Relaxed structures: R-3m KLaO2(10-14) on Fm-3m BaF2(110)

3 cells of KLaO2(10-14) on 3 of BaF2(110), with [20-2-1] along [1-1-2]; the film is strained by +0.5% and −4.0% in the plane and +1.5% along its normal. The learned potential PET-MAD placed the film on the substrate, for up to three pairs of terminations. DFT then relaxed up to 6 Å on each side of the interface, with the rest of the substrate held and the rest of the film rigid, and the same atoms of each slab alone.

The interface (27 Ba, 54 F, 21 K, 21 La and 42 O atoms), relaxed in r2SCAN+rVV10:
165
Lattice="4.3524 6.1552 0 -8.7048 6.1552 0 0 0 50.4" pbc="T T F"
Ba -0.001 0 7.139
F -6.527 4.73 7.051
F -2.175 4.73 7.051
F 2.177 4.73 7.051
Ba -4.354 6.155 7.139
Ba -0.001 6.155 7.139
F -6.528 7.579 7.061
F -2.176 7.579 7.061
F 2.176 7.579 7.061
Ba -2.179 3.079 9.116
Ba 2.174 3.079 9.116
Ba -2.179 9.234 9.116
F 0 1.529 9.196
F -4.354 4.629 9.194
F -0.001 4.629 9.194
F -4.352 7.684 9.196
F 0 7.684 9.196
F -4.354 10.784 9.194
Ba -0.002 0 11.39
F -2.177 1.545 11.358
F -2.175 4.61 11.358
F 2.177 4.61 11.358
Ba -4.354 6.156 11.39
Ba -0.002 6.156 11.39
F -6.53 7.7 11.358
F -2.177 7.7 11.358
F -2.176 10.765 11.358
F 0 1.539 13.556
Ba -2.176 3.078 13.556
Ba 2.176 3.078 13.556
F -4.352 4.616 13.556
F 0 4.616 13.556
F -4.352 7.694 13.556
F 0 7.694 13.556
Ba -2.176 9.233 13.556
F -4.352 10.772 13.556
Ba 0 0 15.732
F -2.176 1.539 15.732
F -6.529 4.616 15.732
F -2.176 4.616 15.732
F 2.176 4.616 15.732
Ba -4.352 6.155 15.732
Ba 0 6.155 15.732
F -6.529 7.694 15.732
F -2.176 7.694 15.732
F 0 1.539 17.908
Ba -2.176 3.078 17.908
Ba 2.176 3.078 17.908
F -4.352 4.616 17.908
F 0 4.616 17.908
F -4.352 7.694 17.908
F 0 7.694 17.908
Ba -2.176 9.233 17.908
F -4.352 10.772 17.908
Ba -8.693 6.167 20.048
F -2.181 1.55 20.113
F -2.184 4.606 20.126
F 2.186 4.635 20.082
Ba -4.365 6.139 20.091
Ba 0.001 6.158 20.085
F -6.518 7.703 20.092
F -2.179 7.684 20.107
F -2.179 10.751 20.108
F 0.011 1.625 22.193
F -4.316 10.79 22.213
Ba -2.179 3.1 22.348
F -4.404 4.559 22.306
F 0.001 4.615 22.26
F -4.358 7.646 22.257
F 0.022 7.707 22.29
Ba -6.478 9.276 22.312
Ba -2.223 9.164 22.351
Ba 0.057 0.127 24.23
F 2.166 4.747 24.414
Ba -4.396 6.01 24.422
Ba -0.009 6.164 24.373
F -2.203 7.533 24.425
F -6.394 7.655 24.353
F -2.149 4.657 24.492
F 2.195 7.63 24.597
F -2.379 10.743 24.56
K 0.629 3.633 26.881
O -8.038 7.007 26.872
O -4.946 5.122 26.976
K -5.34 7.983 27.059
K -2.292 5.731 27.214
O 0.312 6.516 27.177
La -0.098 8.951 27.231
La -2.989 10.918 27.212
La 2.718 6.886 27.252
O -2.176 2.963 27.451
O -2.519 8.609 27.522
O -5.374 10.656 27.483
O 2.588 6.645 29.639
O -0.264 8.684 29.578
O -3.122 10.807 29.611
K -4.805 5.359 29.841
La 0.207 6.303 29.83
K -7.748 7.404 29.845
La -2.669 8.411 29.857
La -5.546 10.459 29.852
K -1.949 3.238 29.975
O 0.762 4.002 30.076
O -2.14 6.048 30.09
O -5.07 8.097 30.071
O 0.125 6.185 32.33
O -2.776 8.237 32.33
O -5.678 10.289 32.33
La 0.636 3.832 32.541
La -2.265 5.884 32.541
K 2.809 6.912 32.54
La -5.167 7.936 32.541
K -0.093 8.964 32.54
K -2.994 11.016 32.54
O -1.757 3.53 32.75
O -4.659 5.582 32.75
O -7.56 7.634 32.75
O 0.516 3.66 35.004
O -2.386 5.712 35.004
O -5.288 7.763 35.004
La -1.875 3.359 35.215
La -4.776 5.41 35.215
K 0.298 6.439 35.214
La -7.678 7.462 35.215
K -2.604 8.49 35.214
K -5.505 10.542 35.214
O -1.366 1.005 35.424
O -4.268 3.057 35.424
O -7.17 5.109 35.424
O -1.995 3.187 37.678
O -4.897 5.238 37.678
O -7.798 7.29 37.678
K 0.688 3.913 37.888
K -2.213 5.965 37.888
La 2.868 6.989 37.889
K -5.115 8.017 37.888
La -0.033 9.04 37.889
La -2.935 11.092 37.889
O 0.475 6.687 38.098
O -2.427 8.739 38.098
O -5.328 10.79 38.098
O 2.761 6.843 40.331
O -0.141 8.894 40.331
O -3.042 10.946 40.331
K -1.814 3.452 40.529
K -4.715 5.504 40.529
K -7.617 7.556 40.529
La 0.383 6.558 40.593
La -2.519 8.61 40.593
La -5.421 10.662 40.593
O 0.88 4.183 40.804
O -2.022 6.234 40.804
O -4.923 8.286 40.804
O 0.247 6.364 42.975
O -2.655 8.416 42.975
O -5.556 10.468 42.975
O -1.595 3.761 43.234
La 0.721 3.963 43.17
O -4.496 5.813 43.234
La -2.18 6.015 43.17
O -7.398 7.865 43.234
La -5.082 8.067 43.17
K 2.963 7.132 43.354
K 0.062 9.183 43.354
K -2.84 11.235 43.354

The strained slab of R-3m KLaO2(10-14) alone (21 K, 21 La and 42 O atoms), relaxed in r2SCAN+rVV10:
84
Lattice="4.3524 6.1552 0 -8.7048 6.1552 0 0 0 30.24" pbc="T T F"
K 0.567 3.729 7.027
K -2.337 5.781 7.03
K -5.237 7.832 7.029
O -2.133 2.989 7.091
O -5.034 5.04 7.091
O -7.936 7.093 7.091
La 2.797 6.883 7.168
La -0.105 8.934 7.167
La -3.007 10.986 7.167
O 0.38 6.542 7.34
O -2.522 8.594 7.34
O -5.423 10.646 7.34
O 2.651 6.676 9.511
O -0.251 8.728 9.51
O -3.153 10.78 9.511
La 0.24 6.344 9.747
La -2.661 8.397 9.748
La -5.563 10.448 9.747
K -1.921 3.289 9.802
K -4.822 5.341 9.801
K -7.724 7.392 9.802
O 0.765 4.009 9.98
O -2.137 6.061 9.98
O -5.038 8.113 9.98
O 0.142 6.203 12.237
O -2.76 8.254 12.237
O -5.662 10.306 12.237
La 0.653 3.85 12.448
La -2.249 5.901 12.448
K 2.825 6.929 12.447
La -5.15 7.953 12.448
K -0.076 8.981 12.447
K -2.978 11.033 12.447
O -1.741 3.548 12.657
O -4.642 5.599 12.657
O -7.544 7.651 12.657
O 0.532 3.678 14.911
O -2.369 5.729 14.911
O -5.271 7.781 14.911
La -1.858 3.376 15.122
La -4.76 5.428 15.122
K 0.314 6.456 15.121
La -7.661 7.48 15.122
K -2.587 8.508 15.121
K -5.489 10.559 15.121
O -1.35 1.022 15.331
O -4.252 3.074 15.331
O -7.153 5.126 15.331
O -1.979 3.204 17.585
O -4.88 5.256 17.585
O -7.782 7.308 17.585
K 0.705 3.931 17.795
K -2.197 5.983 17.795
La 2.885 7.006 17.796
K -5.098 8.034 17.795
La -0.017 9.058 17.796
La -2.918 11.11 17.796
O 0.491 6.704 18.006
O -2.41 8.756 18.006
O -5.312 10.808 18.006
O 2.778 6.86 20.238
O -0.124 8.912 20.238
O -3.026 10.963 20.238
K -1.797 3.47 20.436
K -4.699 5.521 20.436
K -7.601 7.573 20.436
La 0.399 6.576 20.5
La -2.502 8.627 20.5
La -5.404 10.679 20.5
O 0.896 4.2 20.712
O -2.005 6.252 20.712
O -4.907 8.304 20.712
O 0.263 6.382 22.882
O -2.638 8.434 22.882
O -5.54 10.485 22.882
O -1.578 3.779 23.141
La 0.738 3.981 23.077
O -4.48 5.831 23.141
La -2.164 6.032 23.077
O -7.382 7.882 23.141
La -5.065 8.084 23.077
K -1.373 0.994 23.261
K -4.274 3.046 23.261
K -7.176 5.097 23.261
